Relaxed crystal structures

TlInS2 (P63/mmc), relaxed in r2SCAN+rVV10:
{"group": "P6_3/mmc", "cell": {"a": 3.754, "c": 15.545}, "sites": [["In", "2c", "1/3", "2/3", 0.25], ["Tl", "2a", 0, 0, 0], ["S", "4f", "1/3", "2/3", 0.6483]]}

CaIn2S4 (Pnma), relaxed in r2SCAN+rVV10:
{"group": "Pnma", "cell": {"a": 11.63, "b": 3.815, "c": 13.51}, "sites": [["Ca", "4c", 0.2428, 0.25, 0.1637], ["In", "4c", 0.0635, 0.25, 0.3889], ["In", "4c", 0.0854, 0.25, 0.9019], ["S", "4c", 0.0948, 0.25, 0.5739], ["S", "4c", 0.2956, 0.25, 0.8283], ["S", "4c", 0.3748, 0.25, 0.5347], ["S", "4c", 0.4626, 0.25, 0.2819]]}
